Relaxed structures from a DFT study of a vacancy of O at the 180° domain wall on (010) in polar orthorhombic (Pca21) HfO2

They can include metastable forms and reference structures, such as a clean host or a free molecule. Learned potentials proposed many of the starting structures, and made any amorphous part.

The defect with the wall at one place (Hf72O143, charge +1, net moment 1 μB), relaxed in r2SCAN+rVV10:
215
Lattice="5.0433 5.2312 0 -5.0433 5.2312 0 -0.0006 0.0002 45.3435" pbc="T T T"
Hf 0.091 2.525 1.217
Hf -2.43 5.32 1.217
Hf 2.613 5.32 1.217
Hf 0.091 7.756 1.217
O 1.811 1.886 2.231
O -0.711 5.96 2.231
O 4.332 5.96 2.231
O 1.811 7.117 2.231
O -0.795 3.38 2.816
O -3.317 4.465 2.816
O 1.726 4.465 2.816
O -0.795 8.612 2.816
Hf -2.517 2.766 3.881
Hf 2.526 2.766 3.881
Hf 0.005 5.08 3.881
Hf 0.005 10.311 3.881
O -1.241 1.415 4.866
O -3.763 6.432 4.866
O 1.281 6.432 4.866
O -1.241 6.646 4.866
O 1.28 3.825 5.238
O -1.242 4.022 5.238
O 3.801 4.022 5.238
O 1.28 9.056 5.238
Hf 0.017 2.454 6.226
Hf -2.504 5.394 6.226
Hf 2.539 5.394 6.226
Hf 0.017 7.685 6.226
O 1.83 1.917 7.218
O -0.692 5.93 7.218
O 4.351 5.93 7.218
O 1.83 7.149 7.218
O -0.689 3.313 7.919
O -3.211 4.535 7.919
O 1.832 4.535 7.919
O -0.689 8.544 7.919
Hf -2.504 2.779 8.902
Hf 2.54 2.779 8.902
Hf 0.018 5.069 8.902
Hf 0.018 10.3 8.902
O -1.246 1.408 9.9
O -3.767 6.442 9.9
O 1.276 6.442 9.9
O -1.246 6.638 9.9
O 1.283 3.815 10.27
O -1.239 4.034 10.27
O 3.805 4.034 10.27
O 1.283 9.046 10.27
Hf 0.002 2.467 11.248
Hf -2.519 5.383 11.248
Hf 2.524 5.383 11.247
Hf 0.002 7.698 11.248
O 1.712 1.843 12.327
O -0.81 6.007 12.327
O 4.233 6.006 12.327
O 1.712 7.074 12.327
O -0.713 3.35 12.902
O -3.235 4.5 12.901
O 1.808 4.5 12.901
O -0.713 8.581 12.903
Hf -2.43 2.709 13.91
Hf -4.949 5.145 13.908
Hf 0.094 5.145 13.908
Hf -2.429 7.94 13.91
O 1.29 3.689 15.143
O -1.233 4.169 15.141
O 3.811 4.169 15.142
O 1.29 8.92 15.144
O -1.277 1.471 15.163
O -3.798 6.386 15.158
O 1.246 6.386 15.158
O -1.277 6.702 15.163
Hf -0.063 2.714 16.338
Hf -2.583 5.147 16.338
Hf 2.46 5.147 16.338
Hf -0.064 7.945 16.339
O -1.791 3.347 17.38
O -4.314 4.518 17.379
O 0.729 4.518 17.379
O -1.792 8.577 17.379
O 0.771 1.879 17.988
O -1.752 5.984 17.99
O 3.292 5.986 17.988
O 0.77 7.11 17.989
Hf -0.004 0.163 19.005
Hf -0.005 5.391 19.006
Hf -2.527 7.703 19.006
Hf 2.517 7.704 19.006
O 1.251 3.83 20.017
O -1.27 4.033 20.022
O 3.774 4.034 20.017
O 1.252 9.066 20.019
O -1.292 1.415 20.395
O -3.815 6.453 20.401
O 1.229 6.454 20.397
O -1.293 6.644 20.4
Hf 2.501 5.079 21.346
Hf -0.023 8.024 21.343
Hf -0.02 2.788 21.353
Hf -2.543 5.078 21.351
O -1.84 3.324 22.369
O 3.201 3.322 22.365
O -4.367 4.545 22.369
O 0.676 4.548 22.357
O 0.666 1.939 23.093
O -1.868 5.928 23.087
O 3.188 5.928 23.07
O 0.66 7.171 23.076
Hf -0.03 0.184 24.036
Hf -0.03 5.421 24.02
Hf -2.547 7.695 24.032
Hf 2.475 7.685 24.022
O 1.233 3.865 25.011
O -1.274 4.018 25.036
O 3.759 4.025 25.037
O 1.243 9.091 25.04
O -1.317 1.41 25.409
O 1.212 6.451 25.434
O -1.301 6.646 25.428
O 1.204 1.267 25.485
Hf -0.064 2.827 26.302
Hf -2.551 5.092 26.391
Hf 2.498 5.069 26.372
Hf -0.023 8.022 26.375
O -1.835 3.329 27.385
O 0.703 4.442 27.419
O -4.363 4.593 27.395
O -1.827 8.56 27.399
O 3.249 5.95 28.059
O -1.858 5.955 28.087
O 0.68 7.136 28.069
Hf -0.07 0.085 29.107
Hf -0.026 5.386 29.077
Hf -2.474 7.7 29.114
Hf 2.501 7.672 29.072
O 1.221 3.796 30.023
O -1.305 4.018 30.034
O 1.216 9.026 30.046
O 3.741 3.997 30.057
O -3.81 6.442 30.274
O -1.284 1.379 30.436
O 1.239 6.421 30.423
O -1.275 6.623 30.452
Hf -0.043 2.781 31.413
Hf -2.562 5.061 31.417
Hf 2.479 5.058 31.454
Hf -0.01 7.99 31.453
O -1.861 3.306 32.376
O 0.663 4.534 32.382
O -4.383 4.551 32.364
O -1.845 8.529 32.388
O 0.709 1.896 33.053
O -1.83 5.917 33.09
O 3.208 5.927 33.103
O 0.701 7.139 33.107
Hf -0.009 0.161 34.11
Hf -0.012 5.389 34.118
Hf -2.53 7.668 34.106
Hf 2.518 7.678 34.119
O 1.238 3.828 35.041
O -1.283 4.004 35.049
O 3.762 4.004 35.046
O 1.239 9.065 35.041
O -1.257 1.386 35.447
O -3.786 6.451 35.438
O -1.262 6.615 35.447
O 1.262 6.452 35.453
Hf -0.008 2.78 36.446
Hf -2.534 5.058 36.445
Hf 2.514 5.055 36.443
Hf -0.01 8.011 36.443
O -1.837 3.299 37.399
O -4.359 4.539 37.398
O 0.686 4.538 37.399
O -1.837 8.529 37.4
O 0.698 1.913 38.114
O -1.826 5.922 38.115
O 3.217 5.923 38.113
O 0.693 7.148 38.117
Hf -0.006 0.159 39.123
Hf -0.006 5.39 39.123
Hf -2.527 7.679 39.124
Hf 2.515 7.679 39.123
O 1.246 3.823 40.082
O -1.276 4.016 40.082
O 3.768 4.016 40.083
O 1.246 9.055 40.083
O -1.259 1.405 40.46
O -3.781 6.434 40.461
O 1.263 6.434 40.461
O -1.259 6.636 40.461
Hf 0.007 2.764 41.465
Hf -2.514 5.075 41.465
Hf 2.529 5.075 41.466
Hf 0.008 7.996 41.465
O -1.734 3.362 42.495
O -4.256 4.479 42.495
O 0.787 4.479 42.495
O -1.734 8.593 42.495
O 0.733 1.89 43.099
O -1.789 5.951 43.1
O 3.255 5.952 43.099
O 0.733 7.121 43.1
Hf -0.061 0.088 44.132
Hf -0.061 5.319 44.133
Hf -2.583 7.754 44.133
Hf 2.46 7.754 44.133
O -1.238 1.545 45.335
O 1.258 3.765 45.325
O -1.263 4.078 45.326
O 3.78 4.078 45.326
O -3.76 6.299 45.336
O 1.283 6.299 45.336
O -1.238 6.776 45.335
O 1.258 8.997 45.326

The defect with the wall at one place (Hf72O143, charge +1, net moment 1 μB), relaxed in r2SCAN+rVV10:
215
Lattice="5.0433 5.2312 0 -5.0433 5.2312 0 -0.0006 0.0002 45.3435" pbc="T T T"
O -1.35 1.542 0.006
O 1.225 3.758 0.027
O -1.297 4.077 0.024
O 3.746 4.077 0.023
O -3.87 6.293 0.005
O 1.173 6.293 0.005
O -1.35 6.774 0.007
O 1.225 8.99 0.027
Hf 0.004 2.519 1.197
Hf -2.518 5.314 1.198
Hf 2.525 5.315 1.198
Hf 0.005 7.75 1.199
O 1.726 1.88 2.247
O -0.793 5.95 2.246
O 4.251 5.949 2.244
O 1.731 7.115 2.243
O -0.83 3.354 2.849
O 1.691 4.476 2.85
O -0.829 8.587 2.849
O -3.35 4.477 2.851
Hf -2.573 2.758 3.866
Hf 2.469 2.759 3.864
Hf -0.053 5.071 3.866
Hf -0.048 10.306 3.864
O -1.309 1.403 4.886
O -3.828 6.427 4.895
O 1.211 6.427 4.88
O -1.314 6.636 4.886
O 1.24 3.81 5.264
O -1.285 4.016 5.258
O 3.761 4.016 5.254
O 1.239 9.047 5.263
Hf -0.037 2.441 6.218
Hf -2.558 5.383 6.214
Hf 2.488 5.38 6.206
Hf -0.043 7.682 6.205
O -0.743 5.929 7.226
O 4.296 5.919 7.239
O 1.764 7.132 7.222
O 1.756 1.888 7.277
O -0.736 3.302 7.929
O 1.8 4.526 7.935
O -0.72 8.54 7.941
O -3.241 4.542 7.953
Hf -2.562 2.755 8.869
Hf 2.513 2.777 8.909
Hf -0.008 5.058 8.868
Hf -0.011 10.292 8.906
O -1.296 1.393 9.874
O 1.233 6.416 9.904
O -1.287 6.61 9.891
O -3.805 6.437 10.052
O 1.253 3.792 10.3
O -1.268 3.997 10.267
O 3.778 4.017 10.289
O 1.256 9.021 10.276
Hf -0.095 2.467 11.211
Hf -2.499 5.313 11.218
Hf 2.499 5.383 11.248
Hf -0.028 7.671 11.252
O 4.331 5.953 12.238
O -0.778 5.949 12.269
O 1.792 7.133 12.258
O -0.743 3.326 12.928
O 1.767 4.44 12.905
O -3.251 4.591 12.931
O -0.737 8.56 12.94
Hf -2.546 2.789 13.949
Hf -0.017 10.321 13.934
Hf 2.538 2.826 14.024
Hf -0.025 5.067 13.954
O -3.773 6.497 14.84
O -1.268 1.412 14.897
O 1.262 6.449 14.892
O -1.252 6.639 14.916
O 1.243 3.865 15.317
O -1.283 4.022 15.291
O 3.75 4.015 15.291
O 1.233 9.091 15.287
Hf -0.019 2.461 16.293
Hf -2.536 5.415 16.289
Hf 2.506 5.421 16.305
Hf 0.001 7.681 16.303
O 1.818 1.942 17.229
O 4.353 5.921 17.233
O 1.825 7.175 17.245
O -0.703 5.921 17.25
O -0.719 3.317 17.966
O -3.239 4.546 17.961
O 1.806 4.55 17.974
O -0.722 8.55 17.961
Hf -2.547 2.798 18.985
Hf 2.493 2.792 18.975
Hf -0.028 5.071 18.982
Hf -0.027 10.302 18.976
O -1.277 1.399 19.909
O -3.799 6.464 19.908
O 1.244 6.465 19.912
O -1.278 6.632 19.913
O 1.226 3.848 20.319
O -1.297 4.012 20.319
O 3.746 4.011 20.314
O 1.224 9.084 20.317
Hf -0.028 2.453 21.309
Hf -2.551 5.411 21.31
Hf 2.494 5.407 21.308
Hf -0.029 7.685 21.309
O 1.799 1.935 22.267
O -0.722 5.927 22.267
O 4.322 5.925 22.265
O 1.801 7.166 22.265
O -0.731 3.317 22.983
O -3.253 4.543 22.983
O 1.791 4.544 22.983
O -0.732 8.548 22.983
Hf -2.553 2.786 23.988
Hf 2.49 2.786 23.989
Hf -0.032 5.074 23.988
Hf -0.032 10.305 23.988
O -1.286 1.41 24.95
O -3.807 6.449 24.951
O 1.236 6.449 24.951
O -1.286 6.641 24.951
O 1.222 3.827 25.329
O -1.3 4.032 25.328
O 3.743 4.032 25.329
O 1.222 9.059 25.328
Hf -0.047 2.469 26.33
Hf -2.568 5.389 26.33
Hf 2.475 5.389 26.331
Hf -0.047 7.7 26.33
O 1.691 1.869 27.364
O -0.83 5.989 27.364
O 4.213 5.989 27.364
O 1.691 7.101 27.364
O -0.773 3.345 27.966
O -3.294 4.513 27.966
O 1.749 4.513 27.966
O -0.773 8.577 27.965
Hf -2.5 2.711 28.997
Hf 2.544 2.71 28.996
Hf 0.021 5.145 28.997
Hf 0.021 10.376 28.997
O -1.302 1.466 30.193
O 1.2 3.689 30.202
O -1.321 4.164 30.203
O 3.723 4.164 30.203
O -3.824 6.387 30.196
O 1.219 6.387 30.196
O -1.302 6.697 30.193
O 1.2 8.921 30.202
Hf -0.131 2.708 31.424
Hf -2.654 5.143 31.424
Hf 2.39 5.143 31.424
Hf -0.131 7.939 31.424
O -1.853 3.344 32.439
O 3.19 3.344 32.439
O 0.669 4.504 32.44
O 0.669 9.736 32.44
O 0.748 1.854 33.028
O -1.773 5.995 33.028
O 3.27 5.995 33.028
O 0.748 7.085 33.028
Hf -0.049 0.152 34.088
Hf -0.049 5.383 34.088
Hf -2.57 7.696 34.087
Hf 2.473 7.696 34.087
O 1.198 3.818 35.075
O -1.323 4.029 35.075
O 3.72 4.029 35.075
O 1.198 9.049 35.075
O -1.325 1.405 35.448
O -3.846 6.442 35.447
O 1.197 6.441 35.448
O -1.325 6.637 35.448
Hf -0.063 2.778 36.431
Hf -2.584 5.068 36.431
Hf 2.459 5.068 36.431
Hf -0.063 8.009 36.431
O -1.876 3.314 37.426
O 3.167 3.314 37.426
O 0.646 4.532 37.426
O 0.646 9.763 37.426
O 0.64 1.919 38.128
O -1.882 5.926 38.128
O 3.162 5.926 38.128
O 0.64 7.15 38.128
Hf -0.068 0.162 39.107
Hf -0.068 5.393 39.108
Hf -2.589 7.682 39.107
Hf 2.454 7.683 39.107
O 1.197 3.824 40.108
O -1.325 4.019 40.108
O 3.719 4.019 40.107
O 1.197 9.055 40.107
O -1.335 1.415 40.478
O -3.856 6.429 40.478
O 1.187 6.429 40.478
O -1.335 6.646 40.478
Hf -0.054 2.765 41.452
Hf -2.576 5.078 41.452
Hf 2.467 5.078 41.451
Hf -0.054 7.996 41.452
O -1.765 3.387 42.534
O -4.286 4.455 42.534
O 0.757 4.455 42.534
O -1.765 8.619 42.534
O 0.656 1.881 43.109
O -1.866 5.961 43.109
O 3.177 5.962 43.108
O 0.655 7.112 43.109
Hf 2.372 2.522 44.113
Hf -0.152 5.317 44.111
Hf 4.892 5.317 44.111
Hf 2.371 7.753 44.112

The defect with the wall at one place (Hf72O143, charge +1, net moment 1 μB), relaxed in r2SCAN+rVV10:
215
Lattice="5.0433 5.2312 0 -5.0433 5.2312 0 -0.0006 0.0002 45.3435" pbc="T T T"
O -1.259 4.078 -0.003
O 3.785 4.078 -0.003
Hf 0.075 2.527 1.207
Hf -2.445 5.322 1.207
Hf 2.599 5.322 1.207
Hf 0.075 7.758 1.207
O 1.799 1.893 2.231
O -0.723 5.961 2.232
O 4.32 5.961 2.232
O 1.799 7.124 2.23
O -0.791 3.376 2.825
O -3.313 4.477 2.826
O 1.73 4.477 2.826
O -0.791 8.607 2.825
Hf -2.523 2.77 3.872
Hf 2.52 2.77 3.872
Hf -0.001 5.083 3.872
Hf -0.001 10.314 3.872
O -1.253 1.416 4.868
O -3.774 6.438 4.868
O 1.269 6.438 4.868
O -1.253 6.647 4.869
O 1.278 3.828 5.242
O -1.244 4.025 5.242
O 3.799 4.025 5.242
O 1.278 9.06 5.242
Hf 0.01 2.457 6.216
Hf -2.511 5.397 6.215
Hf 2.532 5.397 6.215
Hf 0.01 7.689 6.216
O 1.821 1.919 7.221
O -0.701 5.936 7.22
O 4.343 5.936 7.22
O 1.821 7.15 7.22
O -0.69 3.314 7.921
O -3.212 4.541 7.922
O 1.832 4.541 7.922
O -0.689 8.546 7.922
Hf -2.505 2.784 8.891
Hf 2.539 2.783 8.892
Hf 0.017 5.072 8.892
Hf 0.017 10.303 8.892
O -1.253 1.411 9.902
O -3.774 6.446 9.903
O 1.269 6.446 9.902
O -1.253 6.642 9.903
O 1.286 3.816 10.272
O -1.235 4.04 10.272
O 3.808 4.04 10.272
O 1.287 9.048 10.272
Hf -0.001 2.47 11.237
Hf -2.521 5.387 11.237
Hf 2.522 5.388 11.236
Hf 0.001 7.701 11.237
O 1.698 1.839 12.336
O -0.821 6.018 12.335
O 4.223 6.017 12.332
O 1.703 7.073 12.331
O -0.71 3.356 12.9
O -3.23 4.503 12.902
O 1.813 4.502 12.9
O -0.707 8.588 12.901
Hf -2.423 2.713 13.896
Hf -4.941 5.15 13.895
Hf 0.099 5.143 13.896
Hf -2.421 7.944 13.893
O 1.301 3.684 15.14
O -1.22 4.171 15.144
O 3.824 4.174 15.14
O 1.302 8.921 15.144
O -1.296 1.479 15.169
O -3.82 6.382 15.178
O 1.226 6.386 15.165
O -1.298 6.708 15.173
Hf -0.058 2.712 16.332
Hf -2.582 5.147 16.33
Hf 2.462 5.15 16.323
Hf -0.064 7.949 16.322
O -1.784 3.353 17.387
O -4.31 4.514 17.389
O 0.73 4.518 17.371
O -1.788 8.581 17.383
O 0.762 1.883 18.007
O -1.77 5.983 17.997
O 3.287 5.984 17.979
O 0.758 7.112 17.984
Hf -0.013 0.165 19.004
Hf -0.011 5.399 18.987
Hf -2.528 7.713 19
Hf 2.493 7.704 18.989
O 1.24 3.841 20.003
O -1.266 4.037 20.03
O 3.765 4.045 20.029
O 1.25 9.068 20.032
O 1.204 1.249 20.45
O -1.316 1.424 20.371
O 1.214 6.435 20.397
O -1.3 6.658 20.391
Hf -0.06 2.817 21.286
Hf -2.548 5.095 21.373
Hf 2.5 5.074 21.355
Hf -0.021 8.013 21.357
O -1.821 3.332 22.375
O 0.717 4.436 22.408
O -4.348 4.587 22.384
O -1.814 8.562 22.387
O 3.269 5.956 23.032
O 0.698 7.127 23.044
O -1.843 5.959 23.064
Hf -0.065 0.08 24.087
Hf -0.021 5.382 24.057
Hf -2.472 7.7 24.094
Hf 2.507 7.672 24.053
O 1.225 3.791 25.01
O -1.301 4.019 25.02
O 3.745 3.997 25.041
O 1.221 9.02 25.032
O -3.806 6.436 25.256
O -1.282 1.378 25.418
O 1.241 6.416 25.404
O -1.273 6.624 25.434
Hf -0.041 2.778 26.397
Hf -2.559 5.059 26.399
Hf 2.482 5.056 26.437
Hf -0.007 7.987 26.436
O -4.381 4.548 27.349
O -1.858 3.303 27.362
O 0.665 4.532 27.367
O -1.842 8.527 27.373
O 0.711 1.893 28.038
O -1.828 5.915 28.074
O 3.21 5.925 28.088
O 0.703 7.136 28.091
Hf -0.007 0.158 29.093
Hf -0.01 5.386 29.101
Hf -2.528 7.665 29.09
Hf 2.52 7.675 29.103
O 1.24 3.826 30.025
O -1.281 4 30.033
O 3.764 4 30.029
O 1.24 9.063 30.025
O -1.257 1.382 30.434
O -3.785 6.45 30.425
O 1.262 6.451 30.44
O -1.262 6.611 30.433
Hf -0.009 2.779 31.429
Hf -2.535 5.054 31.428
Hf 2.513 5.051 31.426
Hf -0.011 8.01 31.426
O -1.846 3.292 32.379
O -4.368 4.541 32.377
O 0.678 4.54 32.379
O -1.845 8.521 32.379
O 0.693 1.915 33.103
O -1.831 5.915 33.105
O 3.212 5.916 33.103
O 0.688 7.149 33.106
Hf -0.002 0.162 34.108
Hf -0.001 5.394 34.108
Hf -2.522 7.671 34.109
Hf 2.519 7.671 34.108
O 1.251 3.834 35.049
O -1.271 4 35.049
O 3.772 4 35.05
O 1.251 9.066 35.049
O -1.258 1.382 35.455
O -3.78 6.452 35.456
O 1.264 6.452 35.456
O -1.258 6.613 35.456
Hf -0.003 2.78 36.437
Hf -2.524 5.055 36.438
Hf 2.519 5.055 36.438
Hf -0.003 8.011 36.438
O -1.831 3.299 37.405
O -4.353 4.537 37.405
O 0.69 4.536 37.405
O -1.831 8.53 37.405
O 0.692 1.917 38.122
O -1.83 5.919 38.122
O 3.213 5.919 38.121
O 0.692 7.148 38.122
Hf -0.008 0.159 39.117
Hf -0.008 5.39 39.117
Hf -2.53 7.678 39.117
Hf 2.514 7.678 39.117
O 1.248 3.823 40.089
O -1.274 4.014 40.089
O 3.77 4.015 40.089
O 1.248 9.054 40.089
O -1.266 1.406 40.466
O -3.788 6.432 40.466
O 1.255 6.432 40.466
O -1.266 6.637 40.466
Hf 0.004 2.764 41.458
Hf -2.517 5.075 41.459
Hf 2.526 5.075 41.459
Hf 0.004 7.995 41.458
O -1.728 3.368 42.505
O -4.25 4.471 42.506
O 0.793 4.471 42.506
O -1.728 8.6 42.505
O 0.722 1.887 43.102
O -1.8 5.952 43.103
O 3.243 5.952 43.103
O 0.722 7.118 43.102
Hf -0.074 0.088 44.124
Hf -0.074 5.319 44.124
Hf -2.598 7.755 44.123
Hf 2.445 7.755 44.123
O -1.261 1.545 45.337
O 1.262 3.768 45.336
O -3.783 6.301 45.339
O 1.26 6.301 45.339
O -1.261 6.776 45.337
O 1.262 8.999 45.336

The defect with the wall at one place (Hf72O143, charge +1, net moment 1 μB), relaxed in r2SCAN+rVV10:
215
Lattice="5.0433 5.2312 0 -5.0433 5.2312 0 -0.0006 0.0002 45.3435" pbc="T T T"
O -1.264 4.081 0.003
O 3.779 4.081 0.003
O -3.789 6.303 -0.001
O 1.255 6.303 -0.001
Hf 0.067 2.534 1.208
Hf -2.448 5.329 1.21
Hf 2.595 5.329 1.21
Hf 0.068 7.765 1.208
O 1.796 1.905 2.23
O -0.728 5.97 2.233
O 4.315 5.97 2.233
O 1.796 7.136 2.23
O -0.796 3.386 2.828
O -3.32 4.489 2.828
O 1.724 4.489 2.828
O -0.796 8.617 2.828
Hf -2.531 2.783 3.873
Hf 2.512 2.783 3.873
Hf -0.008 5.094 3.876
Hf -0.008 10.325 3.876
O -1.26 1.427 4.868
O -3.782 6.453 4.868
O 1.261 6.453 4.868
O -1.26 6.659 4.868
O 1.27 3.844 5.245
O -1.252 4.036 5.245
O 3.791 4.036 5.245
O 1.27 9.076 5.245
Hf 0.003 2.471 6.217
Hf -2.518 5.413 6.216
Hf 2.526 5.413 6.216
Hf 0.003 7.702 6.217
O 1.825 1.942 7.213
O -0.698 5.945 7.213
O 4.346 5.945 7.213
O 1.825 7.173 7.213
O -0.694 3.326 7.929
O -3.217 4.563 7.928
O 1.827 4.563 7.929
O -0.694 8.557 7.929
Hf -2.522 2.808 8.894
Hf 2.521 2.808 8.895
Hf 0 5.084 8.896
Hf 0 10.316 8.896
O -1.267 1.414 9.88
O -3.789 6.481 9.881
O 1.254 6.481 9.881
O -1.267 6.645 9.881
O 1.269 3.862 10.284
O -1.254 4.034 10.283
O 3.79 4.033 10.284
O 1.269 9.094 10.284
Hf -0.003 2.474 11.226
Hf -2.524 5.425 11.225
Hf 2.52 5.425 11.226
Hf -0.002 7.705 11.227
O 1.816 1.943 12.239
O -0.707 5.958 12.239
O 4.34 5.956 12.237
O 1.819 7.176 12.237
O -0.683 3.332 12.949
O -3.206 4.573 12.951
O 1.839 4.572 12.951
O -0.68 8.562 12.952
Hf -2.508 2.815 13.904
Hf 2.537 2.811 13.904
Hf 0.015 5.095 13.905
Hf 0.017 10.328 13.905
O -1.26 1.435 14.916
O -3.778 6.473 14.93
O 1.26 6.478 14.921
O -1.261 6.666 14.927
O 1.289 3.844 15.296
O -1.237 4.07 15.291
O 3.809 4.065 15.294
O 1.289 9.077 15.304
Hf -0.004 2.493 16.245
Hf 2.524 5.417 16.244
Hf -0.006 7.729 16.245
Hf -2.524 5.416 16.26
O 4.226 6.045 17.342
O 1.69 7.096 17.347
O 1.685 1.87 17.374
O -0.831 6.066 17.367
O -0.723 3.405 17.895
O 1.826 4.534 17.921
O -3.226 4.558 17.947
O -0.693 8.635 17.925
Hf -2.428 2.753 18.88
Hf -4.964 5.185 18.934
Hf 0.11 5.154 18.901
Hf -2.391 7.98 18.896
O -1.297 1.502 20.089
O 1.299 3.662 20.157
O -1.181 4.168 20.182
O 3.818 4.196 20.191
O 1.216 6.351 20.206
O -1.307 6.727 20.178
O 1.303 8.911 20.17
O -3.863 6.366 20.301
Hf -0.094 2.676 21.312
Hf -0.047 7.924 21.35
Hf -2.559 5.142 21.365
Hf 2.439 5.135 21.379
O -1.735 3.371 22.426
O -4.229 4.527 22.448
O 0.817 4.348 22.479
O -1.696 8.616 22.466
O 3.507 6.081 22.856
O 0.877 6.99 22.91
O -1.712 6.034 22.967
Hf -0.017 5.333 24.035
Hf 2.526 7.678 24.027
Hf 4.988 5.255 24.066
Hf -2.487 7.706 24.068
O 1.204 3.735 25.046
O -1.317 4.032 25.031
O 1.207 8.948 25.041
O 3.717 4.01 25.056
O -3.805 6.375 25.217
O -1.296 1.373 25.374
O 1.23 6.366 25.361
O -1.287 6.63 25.399
Hf -0.065 2.747 26.404
Hf -2.574 5.049 26.399
Hf 2.461 5.041 26.441
Hf -0.027 7.955 26.435
O -1.86 3.29 27.367
O 0.662 4.502 27.381
O -1.839 8.518 27.385
O 0.662 9.752 27.35
O 0.725 1.861 28.022
O -1.815 5.907 28.059
O 3.226 5.919 28.071
O 0.719 7.103 28.073
Hf -0.012 0.135 29.087
Hf -0.015 5.366 29.1
Hf -2.532 7.65 29.089
Hf 2.515 7.657 29.101
O 1.233 3.803 30.028
O -1.289 3.986 30.034
O 3.757 3.987 30.032
O 1.232 9.041 30.024
O -1.262 1.366 30.429
O -3.792 6.428 30.419
O 1.256 6.431 30.436
O -1.268 6.596 30.43
Hf -0.016 2.761 31.429
Hf -2.541 5.038 31.429
Hf 2.507 5.035 31.427
Hf -0.017 7.993 31.426
O -1.85 3.276 32.379
O 0.672 4.524 32.379
O -1.849 8.506 32.38
O 0.671 9.756 32.378
O 0.691 1.898 33.101
O -1.835 5.901 33.103
O 3.209 5.903 33.102
O 0.686 7.133 33.105
Hf -0.006 0.147 34.108
Hf -0.006 5.379 34.107
Hf -2.527 7.657 34.109
Hf 2.514 7.657 34.108
O 1.246 3.82 35.049
O -1.276 3.987 35.049
O 3.767 3.987 35.05
O 1.246 9.052 35.049
O -1.262 1.369 35.454
O -3.785 6.438 35.455
O 1.259 6.438 35.455
O -1.262 6.6 35.455
Hf -0.008 2.768 36.437
Hf -2.529 5.043 36.439
Hf 2.514 5.044 36.439
Hf -0.008 7.999 36.438
O -1.835 3.288 37.405
O -4.358 4.525 37.405
O 0.685 4.525 37.405
O -1.835 8.519 37.406
O 0.688 1.907 38.122
O -1.835 5.909 38.122
O 3.209 5.909 38.122
O 0.688 7.138 38.122
Hf -0.012 0.15 39.117
Hf -0.012 5.381 39.117
Hf -2.534 7.669 39.118
Hf 2.509 7.669 39.118
O 1.244 3.815 40.09
O -1.278 4.007 40.09
O 3.765 4.007 40.09
O 1.244 9.046 40.089
O -1.27 1.398 40.467
O -3.793 6.424 40.467
O 1.251 6.424 40.467
O -1.27 6.63 40.467
Hf 0 2.758 41.458
Hf -2.521 5.069 41.461
Hf 2.522 5.069 41.461
Hf 0 7.989 41.458
O -1.733 3.362 42.506
O -4.256 4.465 42.506
O 0.787 4.465 42.506
O -1.733 8.594 42.507
O 0.718 1.881 43.102
O -1.806 5.946 43.105
O 3.237 5.946 43.105
O 0.718 7.112 43.102
Hf -0.077 0.086 44.126
Hf -0.077 5.318 44.126
Hf -2.605 7.753 44.124
Hf 2.438 7.753 44.124
O -1.265 1.548 45.335
O 1.255 3.77 45.332
O -1.265 6.779 45.335
O 1.255 9.002 45.332
